Relaxed structures from a DFT study of an O vacancy holding one H in amorphous In-Sn-Zn oxide (In:Sn:Zn = 3:1:2)

They can include metastable forms and reference structures, such as a clean host or a free molecule. Learned potentials proposed many of the starting structures, and made any amorphous part.

A periodic cell (HIn30O84Sn10Zn20, charge +1), relaxed in r2SCAN:
145
Lattice="12.3148 0 0 0 12.3148 0 0 0 12.3148" pbc="T T T"
O 11.026 11.502 0.135
In 3.495 3.799 0.19
In 3.064 10.259 0.192
In 7.775 2.602 0.312
O 3.705 8.059 0.312
Zn 11.445 2.711 0.484
O 1.546 11.7 0.547
Zn 1.87 1.369 0.55
O 2.036 5.215 0.553
O 8.096 6.728 0.741
O 10.171 8.488 0.692
Zn 6.621 10.927 0.813
O 6.159 1.432 0.928
In 9.803 5.409 0.88
O 11.823 4.61 0.972
Zn 2.205 7.069 1.013
Sn 6.566 5.429 1.089
O 6.614 8.952 1.07
O 8.92 0.973 1.289
O 4.992 4.213 1.506
Sn 11.813 8.015 1.619
Zn 8.55 8.353 1.802
O 11.656 1.494 1.966
O 2.144 2.721 2.037
O 7.998 4.257 2.014
In 4.948 8.184 2.069
In 12.287 11.811 2.058
O 3.162 9.747 2.249
In 1.034 4.563 2.408
O 10.588 6.649 2.533
O 12.025 9.786 2.61
O 1.161 7.551 2.666
O 5.796 6.394 2.839
O 6.281 11.381 2.751
In 6.177 1.218 2.977
Sn 9.924 1.303 3.013
O 8.778 9.754 3
In 4.319 10.993 3.405
In 4.527 4.676 3.486
O 2.666 5.439 3.486
O 1.461 12.021 3.569
In 2.364 1.634 3.786
O 10.154 3.12 3.756
O 4.272 0.7 3.868
In 1.605 9.414 3.874
O 10.893 12.12 3.911
O 8.075 1.369 4.009
O 5.936 3.117 3.955
O 5.183 8.963 4.024
In 8.154 3.817 4.079
O 0.137 4.857 4.328
In 7.171 9.994 4.32
In 10.419 10.092 4.256
In 10.846 6.236 4.589
Zn 6.138 6.868 5.041
O 3.13 10.617 5.086
O 0.753 1.923 5.191
O 3.402 3.054 5.193
O 9.114 5.316 5.23
O 7.538 8.065 5.222
Zn 11.43 3.16 5.34
In 1.807 6.133 5.252
O 2.573 8.076 5.315
O 10.435 8.177 5.273
O 0.113 10.038 5.294
O 5.135 5.256 5.495
In 0.467 12.127 5.572
O 8.801 10.487 5.69
O 5.711 10.803 5.861
Zn 8.228 1.599 5.952
Sn 5.348 3.191 6.009
Zn 4.072 12.25 5.986
O 7.353 3.405 6.113
Sn 4.186 9.199 6.059
O 0.032 6.669 6.354
O 9.878 2.58 6.542
Sn 8.92 8.627 6.591
In 1.931 3.054 6.66
Zn 12.161 8.607 6.665
O 5.121 1.32 6.811
O 5.134 7.612 6.814
O 2.222 0.14 6.884
O 0.044 3.72 7.101
In 8.851 4.573 7.182
O 2.35 5.287 7.224
Zn 7.008 11.282 7.249
O 11.33 12.022 7.179
Zn 4.346 5.775 7.404
O 8.052 0.641 7.604
O 8.493 6.937 7.809
O 4.859 3.782 7.905
O 10.513 9.047 7.91
O 7.613 9.493 7.928
O 3.85 10.009 7.921
In 10.073 1.125 8.066
Sn 0.12 5.46 8.061
O 0.898 9.751 8.117
O 10.442 5.207 8.436
In 6.582 7.769 8.418
Sn 2.268 11.22 8.509
In 4.22 1.772 8.71
O 2.351 2.695 8.686
Sn 11.454 10.701 8.72
O 8.041 3.925 9.019
O 5.565 6.123 9.076
O 12.162 7.143 9.131
O 6.589 11.466 9.288
Zn 7.206 1.01 9.382
In 10.049 7.178 9.409
O 0.643 12.207 9.438
O 10.877 2.311 9.526
Zn 2.612 4.896 9.538
O 3.682 12.254 9.484
In 0.614 2.262 9.725
Zn 8.181 10.364 9.713
O 9.851 11.631 9.669
In 6.083 4.166 9.797
O 2.64 6.905 9.82
O 0.703 4.537 9.911
In 4.872 10.498 9.913
O 5.721 2.028 10.123
In 1.194 8.386 10.123
In 9.768 3.966 10.197
O 5.821 8.587 10.317
O 8.86 8.595 10.448
O 11.915 9.811 10.501
O 2.658 9.937 10.464
O 4.134 4.707 10.725
In 4.428 6.96 10.805
O 8.388 1.466 10.87
O 10.402 5.833 11.118
Zn 0.313 11.817 11.314
Zn 10.309 9.595 11.545
Zn 0.182 5.572 11.593
O 0.355 1.708 11.682
O 6.983 4.332 11.73
Zn 7.37 8.305 11.69
Sn 9.378 0.05 11.796
Zn 4.974 0.944 11.757
O 3.327 1.912 11.774
O 8.126 10.838 11.852
O 4.897 11.244 12.032
O 9.707 3.432 12.245
O 0.564 7.545 12.208
H 5.612 6.55 12.281

A periodic cell (HIn30O84Sn10Zn20, charge +1), relaxed in HSE06:
145
Lattice="12.3148 0 0 0 12.3148 0 0 0 12.3148" pbc="T T T"
O 11.015 11.514 0.121
In 3.51 3.835 0.169
In 3.066 10.285 0.198
In 7.78 2.605 0.311
O 3.726 8.064 0.319
Zn 11.442 2.715 0.492
Zn 1.859 1.398 0.569
O 2.046 5.212 0.578
O 1.542 11.716 0.562
O 8.107 6.699 0.743
O 10.19 8.489 0.7
Zn 6.622 10.918 0.814
O 6.17 1.446 0.943
In 9.819 5.412 0.866
O 11.829 4.612 0.973
Zn 2.206 7.08 0.989
Sn 6.574 5.418 1.09
O 6.634 8.944 1.057
O 8.919 0.979 1.276
O 4.978 4.245 1.505
Sn 11.823 8.016 1.625
Zn 8.565 8.346 1.793
O 11.626 1.467 1.95
O 7.987 4.244 2.022
In 4.971 8.192 2.049
O 2.102 2.713 2.084
In 12.287 11.809 2.075
O 3.181 9.771 2.239
In 1.041 4.568 2.416
O 10.607 6.648 2.525
O 12.031 9.784 2.606
O 1.178 7.575 2.654
O 5.796 6.4 2.82
O 6.287 11.378 2.762
In 6.162 1.216 2.981
Sn 9.906 1.282 3.001
O 8.774 9.722 3.024
In 4.345 10.976 3.417
In 4.532 4.69 3.483
O 2.662 5.408 3.531
O 1.436 12.036 3.594
In 2.359 1.629 3.813
O 10.146 3.077 3.765
O 4.263 0.681 3.863
In 1.613 9.41 3.87
O 10.859 12.097 3.878
O 8.062 1.371 3.997
O 5.913 3.111 3.954
O 5.199 8.942 4.01
In 8.159 3.797 4.075
O 0.125 4.889 4.314
In 7.176 9.971 4.333
In 10.416 10.081 4.255
In 10.833 6.239 4.583
Zn 6.115 6.899 5.012
O 3.136 10.59 5.062
O 0.762 1.908 5.23
O 3.399 3.033 5.22
O 9.136 5.278 5.232
Zn 11.429 3.143 5.338
In 1.796 6.139 5.265
O 2.573 8.072 5.315
O 7.541 8.063 5.251
O 10.429 8.169 5.276
O 0.114 10.035 5.281
O 5.147 5.25 5.483
In 0.487 12.109 5.595
O 8.803 10.474 5.686
O 5.696 10.783 5.861
Zn 8.227 1.592 5.954
Sn 5.344 3.189 6
Zn 4.073 12.244 5.987
O 7.348 3.397 6.095
Sn 4.17 9.199 6.071
O 0.04 6.676 6.367
O 9.874 2.566 6.559
Sn 8.928 8.632 6.6
In 1.926 3.089 6.663
Zn 12.155 8.617 6.665
O 5.119 1.327 6.807
O 5.133 7.623 6.804
O 2.23 0.072 6.88
O 0.047 3.764 7.07
In 8.865 4.53 7.175
O 2.361 5.298 7.237
O 11.345 12.019 7.195
Zn 7.001 11.271 7.255
Zn 4.37 5.767 7.378
O 8.06 0.632 7.608
O 8.504 6.963 7.821
O 4.866 3.779 7.893
O 10.52 9.065 7.904
O 7.618 9.492 7.928
O 3.838 9.995 7.928
In 10.075 1.107 8.068
Sn 0.093 5.472 8.059
O 0.899 9.751 8.137
O 10.428 5.209 8.43
In 6.585 7.769 8.396
Sn 2.268 11.21 8.525
In 4.215 1.772 8.693
O 2.328 2.634 8.653
Sn 11.462 10.701 8.732
O 8.039 3.948 9.02
O 5.573 6.132 9.07
O 12.15 7.137 9.147
O 6.585 11.456 9.292
Zn 7.2 0.999 9.39
In 10.04 7.175 9.409
O 0.648 12.194 9.443
O 10.883 2.327 9.495
Zn 2.602 4.97 9.524
O 3.69 12.249 9.465
In 0.611 2.273 9.721
Zn 8.189 10.359 9.71
O 9.861 11.631 9.669
In 6.078 4.172 9.788
O 0.712 4.546 9.885
O 2.64 6.95 9.852
In 4.869 10.504 9.916
O 5.708 2.037 10.102
In 1.18 8.403 10.121
In 9.764 3.963 10.188
O 5.821 8.592 10.293
O 8.87 8.588 10.452
O 11.913 9.809 10.501
O 2.655 9.948 10.482
O 4.126 4.734 10.706
In 4.441 6.982 10.795
O 8.391 1.46 10.877
O 10.396 5.821 11.105
Zn 0.311 11.844 11.325
Zn 0.169 5.579 11.586
Zn 10.308 9.604 11.555
O 0.361 1.73 11.669
O 6.952 4.314 11.737
Zn 7.366 8.282 11.675
Sn 9.369 0.048 11.799
Zn 4.977 0.966 11.771
O 3.338 1.939 11.822
O 8.131 10.844 11.851
O 4.895 11.251 12.027
O 9.7 3.445 12.236
O 0.554 7.542 12.214
H 5.643 6.566 12.27

A periodic cell (In30O85Sn10Zn20), relaxed in r2SCAN:
145
Lattice="12.3148 0 0 0 12.3148 0 0 0 12.3148" pbc="T T T"
O 5.721 6.76 0.025
O 11.048 11.545 0.133
In 3.501 3.844 0.182
In 3.028 10.317 0.197
In 7.779 2.563 0.341
O 3.596 8.21 0.296
Zn 11.463 2.71 0.488
O 1.526 11.767 0.546
Zn 1.86 1.42 0.566
O 2.074 5.27 0.601
O 10.175 8.46 0.689
Zn 6.674 10.991 0.781
O 6.19 1.33 0.919
In 9.862 5.383 0.916
O 11.867 4.598 0.964
O 8.186 6.619 0.969
Zn 2.205 7.131 1.045
Sn 6.608 5.348 1.131
O 6.739 9.049 1.066
O 8.952 0.954 1.272
O 5.001 4.153 1.522
Sn 11.813 8.034 1.634
Zn 8.562 8.362 1.793
In 5.083 8.072 1.866
O 11.668 1.51 1.983
O 7.973 4.086 2.043
O 2.132 2.744 2.065
In 12.279 11.822 2.06
O 3.006 9.871 2.253
In 1.048 4.598 2.434
O 10.679 6.618 2.559
O 11.996 9.807 2.616
O 1.157 7.574 2.692
O 6.315 11.393 2.754
O 5.827 6.321 2.897
In 6.155 1.206 2.983
Sn 9.923 1.316 3.007
O 8.811 9.753 3.008
In 4.354 10.926 3.352
In 4.513 4.645 3.493
O 2.673 5.455 3.524
O 1.4 12.044 3.612
O 4.246 0.654 3.841
In 2.345 1.62 3.794
O 10.165 3.123 3.772
O 5.191 8.922 3.857
In 1.595 9.454 3.871
O 10.869 12.138 3.933
O 8.075 1.377 4.003
O 5.908 3.078 3.976
In 8.151 3.792 4.105
In 7.163 9.955 4.279
In 10.412 10.102 4.282
O 0.151 4.863 4.364
In 10.85 6.235 4.614
Zn 6.093 6.876 4.942
O 3.154 10.617 5.059
O 0.734 1.944 5.214
O 3.385 3.03 5.192
O 9.115 5.304 5.239
O 7.517 8.048 5.216
In 1.804 6.159 5.278
O 2.54 8.105 5.344
O 10.42 8.173 5.294
O 0.093 10.041 5.306
Zn 11.414 3.16 5.363
O 5.13 5.224 5.509
In 0.415 12.146 5.585
O 8.767 10.478 5.696
O 5.709 10.732 5.84
Zn 8.229 1.585 5.946
Zn 4.02 12.242 5.942
Sn 5.333 3.162 6.012
O 7.341 3.39 6.122
Sn 4.163 9.206 6.07
O 0.021 6.673 6.389
O 9.862 2.579 6.558
Sn 8.884 8.614 6.593
In 1.912 3.09 6.654
Zn 12.129 8.614 6.68
O 5.086 1.281 6.794
O 5.121 7.611 6.766
O 2.174 0.106 6.881
O 0.021 3.73 7.137
In 8.806 4.593 7.196
O 2.362 5.283 7.234
Zn 7.009 11.258 7.228
O 11.277 12.008 7.179
Zn 4.368 5.753 7.373
O 8.019 0.637 7.592
O 8.451 6.921 7.805
O 4.847 3.743 7.906
O 10.457 9.033 7.926
O 7.599 9.488 7.944
O 3.799 10.015 7.917
In 10.039 1.12 8.078
Sn 0.063 5.472 8.094
O 0.835 9.739 8.137
In 6.534 7.772 8.406
O 10.394 5.202 8.461
Sn 2.213 11.209 8.521
In 4.197 1.763 8.699
O 2.323 2.682 8.669
Sn 11.394 10.69 8.732
O 7.999 3.931 9.026
O 5.524 6.113 9.045
O 12.098 7.144 9.167
O 6.558 11.475 9.28
Zn 7.181 1.008 9.378
In 9.984 7.177 9.444
O 0.582 12.201 9.431
O 10.841 2.309 9.543
Zn 2.595 4.919 9.485
O 3.628 12.264 9.483
O 9.808 11.666 9.648
In 0.58 2.289 9.702
In 6.049 4.174 9.824
O 2.557 6.92 9.838
Zn 8.089 10.32 9.772
O 0.689 4.547 9.918
In 4.824 10.525 9.897
O 5.694 2.022 10.121
In 9.71 3.956 10.225
In 1.116 8.409 10.164
O 5.703 8.63 10.219
O 8.696 8.498 10.493
O 11.77 9.775 10.509
O 2.54 10.004 10.457
O 4.092 4.703 10.691
O 8.381 1.501 10.848
In 4.358 6.993 10.79
O 10.382 5.815 11.134
Zn 0.312 11.851 11.31
Zn 0.179 5.596 11.589
Zn 10.138 9.609 11.568
Sn 9.435 0.106 11.737
O 0.363 1.737 11.662
O 6.997 4.279 11.741
Zn 7.184 8.07 11.712
Zn 4.958 0.953 11.757
O 3.331 1.942 11.802
O 8.218 10.869 11.82
O 4.891 11.254 12.018
O 0.546 7.543 12.221
O 9.721 3.415 12.271

A periodic cell (In30O85Sn10Zn20), relaxed in HSE06:
145
Lattice="12.3148 0 0 0 12.3148 0 0 0 12.3148" pbc="T T T"
O 5.755 6.749 0.004
In 3.518 3.883 0.149
O 11.038 11.552 0.112
In 3.019 10.337 0.215
In 7.783 2.561 0.345
O 3.635 8.228 0.34
Zn 11.45 2.716 0.502
Zn 1.853 1.457 0.591
O 2.089 5.273 0.624
O 1.519 11.799 0.561
O 10.198 8.438 0.685
Zn 6.673 10.983 0.787
O 6.191 1.342 0.932
In 9.9 5.413 0.876
O 11.882 4.604 0.96
O 8.202 6.574 0.991
Zn 2.219 7.146 1.043
O 6.78 9.039 1.032
Sn 6.619 5.327 1.123
O 8.947 0.953 1.257
O 4.979 4.192 1.513
Sn 11.831 8.04 1.641
In 5.15 8.056 1.834
Zn 8.582 8.347 1.78
O 11.629 1.48 1.963
O 2.087 2.736 2.12
O 7.921 4.039 2.056
In 12.287 11.821 2.081
O 2.952 9.944 2.26
In 1.058 4.602 2.443
O 10.706 6.621 2.55
O 11.991 9.808 2.609
O 1.171 7.597 2.692
O 6.309 11.392 2.76
O 5.842 6.311 2.88
In 6.134 1.2 2.987
Sn 9.899 1.287 2.997
O 8.803 9.714 3.028
In 4.361 10.899 3.355
In 4.521 4.658 3.485
O 2.672 5.427 3.565
O 1.369 12.067 3.649
O 4.231 0.628 3.847
In 2.338 1.617 3.829
O 10.154 3.074 3.782
O 5.222 8.917 3.783
In 1.598 9.45 3.876
O 10.834 12.114 3.903
O 8.057 1.373 3.996
O 5.865 3.061 3.977
In 8.157 3.769 4.098
O 0.142 4.891 4.35
In 7.158 9.933 4.281
In 10.403 10.092 4.277
In 10.841 6.238 4.604
Zn 6.075 6.897 4.917
O 3.16 10.586 5.048
O 3.373 3.009 5.227
O 9.14 5.265 5.236
O 7.508 8.047 5.239
O 0.735 1.928 5.261
In 1.796 6.161 5.29
O 10.409 8.164 5.292
O 0.088 10.036 5.294
Zn 11.409 3.14 5.362
O 2.544 8.098 5.355
O 5.137 5.219 5.495
In 0.43 12.128 5.615
O 8.759 10.463 5.685
Zn 8.224 1.58 5.95
O 5.686 10.697 5.85
Zn 4.022 12.24 5.93
Sn 5.325 3.158 6.001
O 7.334 3.387 6.097
Sn 4.127 9.213 6.122
O 0.029 6.681 6.393
O 9.854 2.569 6.577
Sn 8.887 8.617 6.591
In 1.903 3.111 6.665
Zn 12.122 8.623 6.681
O 5.087 1.285 6.79
O 5.115 7.624 6.758
O 2.184 0.041 6.883
O 0.024 3.772 7.111
In 8.821 4.556 7.185
Zn 7.004 11.245 7.23
O 11.29 12.007 7.198
O 2.372 5.296 7.252
Zn 4.394 5.744 7.35
O 8.028 0.626 7.597
O 8.462 6.943 7.806
O 4.854 3.737 7.892
O 10.462 9.051 7.911
O 7.604 9.483 7.941
O 3.775 9.993 7.954
In 10.041 1.107 8.084
Sn 0.04 5.485 8.085
O 0.837 9.747 8.155
O 10.385 5.212 8.449
In 6.539 7.771 8.382
Sn 2.207 11.209 8.548
O 2.302 2.615 8.64
In 4.195 1.758 8.681
Sn 11.399 10.689 8.745
O 8.003 3.958 9.025
O 5.536 6.119 9.036
O 12.1 7.145 9.165
O 6.552 11.461 9.284
Zn 7.177 0.993 9.388
In 9.989 7.183 9.429
O 0.581 12.19 9.443
O 10.849 2.333 9.514
Zn 2.595 5.006 9.458
O 3.637 12.259 9.472
O 9.819 11.667 9.648
In 0.579 2.321 9.704
In 6.047 4.174 9.81
Zn 8.099 10.316 9.761
O 0.709 4.566 9.888
O 2.57 6.97 9.884
In 4.822 10.531 9.915
O 5.682 2.026 10.099
In 9.71 3.959 10.216
In 1.105 8.427 10.168
O 5.705 8.634 10.196
O 8.716 8.492 10.483
O 11.755 9.75 10.494
O 2.532 10.013 10.489
O 4.088 4.728 10.662
In 4.385 7.013 10.787
O 8.389 1.494 10.855
O 10.393 5.811 11.108
Zn 0.309 11.921 11.329
Zn 0.203 5.602 11.588
Zn 10.148 9.613 11.583
Sn 9.422 0.096 11.738
O 0.37 1.774 11.654
O 6.967 4.252 11.74
Zn 7.197 8.072 11.679
Zn 4.955 0.972 11.772
O 3.337 1.973 11.847
O 8.219 10.867 11.813
O 4.879 11.257 12.022
O 0.555 7.549 12.234
O 9.711 3.443 12.265

A periodic cell (HIn30O84Sn10Zn20, charge -1), relaxed in r2SCAN:
145
Lattice="12.3148 0 0 0 12.3148 0 0 0 12.3148" pbc="T T T"
In 3.039 10.29 0.135
O 11.011 11.586 0.112
O 3.705 8.162 0.176
In 7.728 2.656 0.323
In 3.543 3.862 0.27
Zn 1.872 1.416 0.516
Zn 11.444 2.737 0.502
O 1.521 11.764 0.511
O 2.066 5.282 0.593
O 10.181 8.508 0.65
Zn 6.621 10.899 0.704
In 9.797 5.368 0.921
O 8.141 6.679 0.87
O 6.687 8.96 0.905
O 6.129 1.462 0.962
O 11.836 4.631 0.98
Zn 2.262 7.16 0.989
O 8.888 1.008 1.258
Sn 6.55 5.468 1.33
Sn 11.808 8.031 1.591
O 4.971 4.196 1.673
Zn 8.539 8.408 1.71
O 8.062 4.144 1.948
In 5.124 7.912 1.908
O 11.579 1.558 2.008
O 2.12 2.746 2.033
In 12.239 11.869 2.024
O 2.963 9.804 2.17
In 1.069 4.638 2.417
O 10.618 6.663 2.535
O 1.149 7.535 2.638
O 11.993 9.814 2.567
O 6.266 11.334 2.65
In 6.173 1.144 3.001
Sn 9.824 1.341 3.025
O 8.754 9.739 2.983
In 4.309 10.894 3.251
O 6.497 5.662 3.522
O 1.381 12.067 3.549
O 2.716 5.418 3.562
In 4.552 4.568 3.668
O 4.221 0.609 3.805
In 2.34 1.627 3.77
O 9.956 3.138 3.846
O 5.179 8.918 3.834
In 1.567 9.448 3.823
O 10.855 12.146 3.888
O 8.046 1.111 4.036
O 5.897 2.939 4.094
In 7.98 4.115 4.079
In 10.383 10.118 4.226
O 0.127 4.884 4.319
In 7.133 9.966 4.279
In 10.863 6.288 4.595
O 3.135 10.616 4.979
O 0.669 1.971 5.146
O 3.37 2.964 5.234
Zn 6.202 6.73 5.163
Zn 11.351 3.212 5.325
O 9.171 5.381 5.309
In 1.803 6.154 5.271
O 2.509 8.114 5.303
O 7.47 8.1 5.313
O 10.413 8.221 5.27
O 0.081 10.067 5.256
In 0.351 12.177 5.507
O 5.012 5.151 5.704
O 8.775 10.508 5.657
O 5.701 10.771 5.795
Zn 8.256 1.697 5.864
Zn 4.016 12.253 5.883
Sn 4.161 9.215 5.983
Sn 5.339 3.112 6.126
O 7.338 3.478 6.144
O 0.015 6.708 6.354
O 9.858 2.624 6.591
Sn 8.901 8.673 6.597
Zn 12.139 8.651 6.635
In 1.857 3.021 6.65
O 5.075 7.627 6.737
O 2.127 0.154 6.793
O 5.049 1.242 6.873
O 12.309 3.757 7.091
O 11.257 12.033 7.148
In 8.834 4.606 7.222
O 2.276 5.296 7.247
Zn 6.988 11.334 7.194
O 7.986 0.724 7.543
Zn 4.256 5.735 7.465
O 8.461 6.976 7.822
O 3.774 10.095 7.814
O 10.48 9.057 7.913
O 7.602 9.56 7.925
O 4.835 3.703 8.019
In 10.005 1.13 8.063
Sn 0.12 5.491 8.057
O 0.822 9.773 8.094
In 6.518 7.818 8.324
Sn 2.182 11.256 8.427
O 10.434 5.24 8.459
O 2.273 2.662 8.665
Sn 11.386 10.728 8.708
In 4.168 1.799 8.788
O 5.508 6.133 8.963
O 8.004 4.015 9.081
O 12.135 7.161 9.144
O 6.539 11.556 9.241
Zn 7.165 1.083 9.34
In 10.014 7.209 9.421
O 0.567 12.228 9.401
O 10.833 2.318 9.523
O 3.554 12.289 9.468
O 9.797 11.699 9.625
In 0.561 2.28 9.72
Zn 2.555 4.992 9.682
Zn 8.056 10.375 9.746
O 2.624 6.974 9.793
In 4.795 10.601 9.816
In 6.047 4.24 9.876
O 0.672 4.565 9.931
In 1.142 8.429 10.127
O 5.684 8.747 10.068
O 5.7 2.064 10.177
In 9.768 3.999 10.199
O 8.761 8.573 10.45
O 2.536 10.022 10.41
O 11.806 9.833 10.495
In 4.46 7.08 10.731
O 8.341 1.547 10.84
O 4.114 4.807 10.792
O 10.383 5.866 11.143
Zn 0.306 11.797 11.28
H 6.192 6.71 11.45
Zn 10.151 9.676 11.54
Zn 0.135 5.623 11.606
Zn 7.272 8 11.595
Sn 9.387 0.164 11.746
O 0.336 1.745 11.679
Zn 4.968 0.99 11.796
O 3.334 2.003 11.766
O 8.193 10.906 11.79
O 6.826 4.388 11.861
O 4.871 11.291 11.976
O 9.714 3.43 12.213
O 0.576 7.573 12.187

A periodic cell (HIn30O84Sn10Zn20, charge -1), relaxed in HSE06:
145
Lattice="12.3148 0 0 0 12.3148 0 0 0 12.3148" pbc="T T T"
O 10.999 11.608 0.094
O 3.749 8.175 0.225
In 3.033 10.323 0.153
In 7.735 2.658 0.325
In 3.587 3.882 0.296
Zn 1.863 1.452 0.518
Zn 11.446 2.741 0.503
O 1.506 11.799 0.517
O 2.106 5.279 0.625
O 10.21 8.515 0.655
Zn 6.625 10.884 0.702
In 9.813 5.356 0.924
O 8.171 6.646 0.873
O 6.754 8.948 0.863
O 6.147 1.464 0.97
O 11.849 4.642 0.97
Zn 2.271 7.167 0.982
O 8.894 1.017 1.241
Sn 6.561 5.447 1.345
Sn 11.823 8.039 1.604
O 4.99 4.168 1.709
Zn 8.58 8.389 1.714
In 5.223 7.88 1.844
O 11.553 1.539 1.993
O 8.072 4.135 1.955
In 12.239 11.871 2.033
O 2.09 2.74 2.073
O 2.912 9.89 2.17
In 1.087 4.641 2.415
O 10.637 6.67 2.532
O 1.165 7.574 2.635
O 11.985 9.823 2.564
O 6.272 11.335 2.651
In 6.154 1.138 3.001
Sn 9.809 1.328 3.012
O 8.749 9.702 3.012
In 4.338 10.854 3.25
O 6.511 5.627 3.543
O 2.727 5.41 3.581
O 1.346 12.083 3.578
In 4.556 4.556 3.685
O 5.221 8.886 3.715
O 4.208 0.579 3.798
In 2.333 1.615 3.789
In 1.564 9.471 3.819
O 9.95 3.106 3.851
O 10.822 12.137 3.869
O 8.033 1.13 4.018
O 5.878 2.916 4.113
In 7.986 4.098 4.085
In 10.369 10.12 4.232
O 0.133 4.93 4.292
In 7.122 9.919 4.28
In 10.856 6.297 4.593
O 3.156 10.584 4.956
O 0.672 1.966 5.175
O 3.365 2.948 5.243
Zn 6.186 6.725 5.155
O 0.069 10.072 5.244
Zn 11.339 3.193 5.326
O 9.201 5.342 5.312
In 1.788 6.178 5.252
O 2.493 8.127 5.311
O 7.463 8.084 5.338
O 10.395 8.221 5.269
In 0.348 12.174 5.523
O 5.01 5.133 5.712
O 8.754 10.49 5.656
O 5.68 10.712 5.795
Zn 8.25 1.685 5.863
Zn 4.007 12.254 5.862
Sn 4.112 9.22 6.043
Sn 5.338 3.105 6.128
O 7.336 3.473 6.14
O 0.01 6.725 6.351
O 9.849 2.608 6.607
In 1.849 3.079 6.633
Sn 8.898 8.67 6.601
Zn 12.133 8.667 6.63
O 5.059 7.635 6.721
O 2.127 0.075 6.77
O 5.04 1.243 6.866
O 12.302 3.799 7.06
In 8.852 4.573 7.218
O 2.255 5.322 7.217
Zn 6.993 11.306 7.188
O 11.257 12.03 7.159
O 7.988 0.708 7.542
Zn 4.24 5.707 7.467
O 8.463 6.99 7.824
O 3.736 10.076 7.845
O 10.485 9.067 7.904
O 7.605 9.544 7.928
O 4.824 3.692 8.015
Sn 0.123 5.508 8.037
In 9.998 1.114 8.067
O 0.818 9.779 8.113
In 6.507 7.809 8.301
O 10.438 5.25 8.449
Sn 2.167 11.265 8.436
O 2.229 2.559 8.598
Sn 11.384 10.728 8.714
In 4.151 1.796 8.768
O 5.494 6.133 8.955
O 8.002 4.05 9.084
O 12.148 7.151 9.161
O 6.527 11.54 9.237
Zn 7.15 1.062 9.345
In 10.022 7.208 9.395
O 0.558 12.222 9.398
O 10.83 2.342 9.49
O 3.553 12.284 9.451
O 9.806 11.704 9.622
In 0.549 2.294 9.699
Zn 8.044 10.357 9.749
In 4.783 10.609 9.826
In 6.039 4.247 9.874
O 0.681 4.577 9.907
Zn 2.517 5.105 9.852
O 2.643 7.043 9.86
O 5.666 8.76 10.018
In 1.131 8.461 10.133
O 5.681 2.069 10.151
In 9.76 4.003 10.19
O 8.805 8.569 10.442
O 11.804 9.838 10.489
O 2.524 10.038 10.451
In 4.503 7.127 10.744
O 8.338 1.543 10.841
O 4.132 4.849 10.828
O 10.366 5.861 11.126
Zn 0.301 11.83 11.284
H 6.251 6.697 11.377
Zn 10.163 9.69 11.549
Zn 0.067 5.659 11.582
Zn 7.375 7.932 11.606
Sn 9.374 0.164 11.741
O 0.344 1.78 11.653
Zn 4.974 1.009 11.806
O 3.351 2.035 11.81
O 8.198 10.911 11.778
O 6.802 4.37 11.873
O 4.865 11.296 11.977
O 9.713 3.441 12.2
O 0.573 7.57 12.198
